Relaxed structures: Hg2AsBr

In Hg2AsBr, every As atom was replaced by P or Bi. Each began in the structure of Hg2AsBr, and the atoms and the lattice relaxed within its symmetry.

Hg2AsBr (P3m1), unstable to distortion according to a learned potential, relaxed in PBE (Quantum ESPRESSO):
{"group": "P3m1", "cell": {"a": 4.221, "c": 7.561}, "sites": [["As", "1a", 0, 0, 0.4539], ["Br", "1c", "2/3", "1/3", 0.0015], ["Hg", "1b", "1/3", "2/3", 0.258], ["Hg", "1c", "2/3", "1/3", 0.6352]]}

Hg2PBr (P3m1), held on the lattice of Hg2AsBr, relaxed in PBE (Quantum ESPRESSO):
{"group": "P3m1", "cell": {"a": 4.221, "c": 7.561}, "sites": [["Br", "1c", "2/3", "1/3", 0], ["Hg", "1b", "1/3", "2/3", 0.2682], ["Hg", "1c", "2/3", "1/3", 0.6246], ["P", "1a", 0, 0, 0.4557]]}
